Relaxed crystal structures

Th3C2S2 (R-3m), relaxed in r2SCAN+rVV10:
{"group": "R-3m", "cell": {"a": 3.939, "c": 36.444}, "sites": [["Th", "3a", 0, 0, 0], ["Th", "6c", 0, 0, 0.4171], ["C", "6c", 0, 0, 0.2919], ["S", "6c", 0, 0, 0.1256]]}

Th2MgC2Cl2 (R-3m), relaxed in r2SCAN+rVV10:
{"group": "R-3m", "cell": {"a": 3.845, "c": 35.022}, "sites": [["Mg", "3a", 0, 0, 0], ["Th", "6c", 0, 0, 0.403], ["C", "6c", 0, 0, 0.2922], ["Cl", "6c", 0, 0, 0.1251]]}

Th2(CN2)N2 (Fmmm), relaxed in r2SCAN+rVV10:
{"group": "Fmmm", "cell": {"a": 5.788, "b": 5.959, "c": 12.613}, "sites": [["Th", "8i", 0, 0, 0.3392], ["C", "4a", 0, 0, 0], ["N", "8g", 0.2125, 0, 0], ["N", "8f", 0.25, 0.25, 0.25]]}

Th2(CN2)N2 (P-3m1), relaxed in r2SCAN+rVV10:
{"group": "P-3m1", "cell": {"a": 3.958, "c": 8.384}, "sites": [["Th", "2d", "1/3", "2/3", 0.1756], ["N", "2d", "1/3", "2/3", 0.8944], ["N", "2c", 0, 0, 0.3534], ["C", "1b", 0, 0, 0.5]]}

Th2(CN2)N2 (P-1), relaxed in r2SCAN+rVV10:
{"group": "P-1", "cell": {"a": 4.284, "b": 3.976, "c": 6.816, "alpha": 94.5, "beta": 113.01, "gamma": 92.11}, "sites": [["Th", "2i", 0.6332, 0.7214, 0.318], ["C", "1a", 0, 0, 0], ["N", "2i", 0.2508, 0.1975, 0.0418], ["N", "2i", 0.2332, 0.7473, 0.4787]]}

MgTh2N3I (P-3m1), relaxed in r2SCAN+rVV10:
{"group": "P-3m1", "cell": {"a": 3.962, "c": 20.198}, "sites": [["Mg", "2d", "2/3", "1/3", 0.0396], ["N", "2d", "1/3", "2/3", 0.0648], ["Th", "2c", 0, 0, 0.1503], ["N", "2d", "2/3", "1/3", 0.1772], ["N", "2c", 0, 0, 0.2692], ["Th", "2d", "2/3", "1/3", 0.2966], ["I", "2d", "1/3", "2/3", 0.414]]}

HgTh2N2S2 (C2/m), relaxed in r2SCAN+rVV10:
{"group": "C2/m", "cell": {"a": 6.982, "b": 4.026, "c": 10.688, "beta": 107.93}, "sites": [["Th", "4i", 0.4034, 0, 0.1436], ["N", "4i", 0.2927, 0, 0.9113], ["S", "4i", 0.162, 0, 0.3342], ["Hg", "2c", 0, 0, 0.5]]}

Th2(CN2)N2 (C2/m), relaxed in r2SCAN+rVV10:
{"group": "C2/m", "cell": {"a": 16.136, "b": 3.896, "c": 4.336, "beta": 82.12}, "sites": [["Th", "4i", 0.679, 0, 0.7877], ["N", "4i", 0.073, 0, 0.8756], ["N", "4i", 0.2655, 0, 0.7415], ["C", "2a", 0, 0, 0]]}
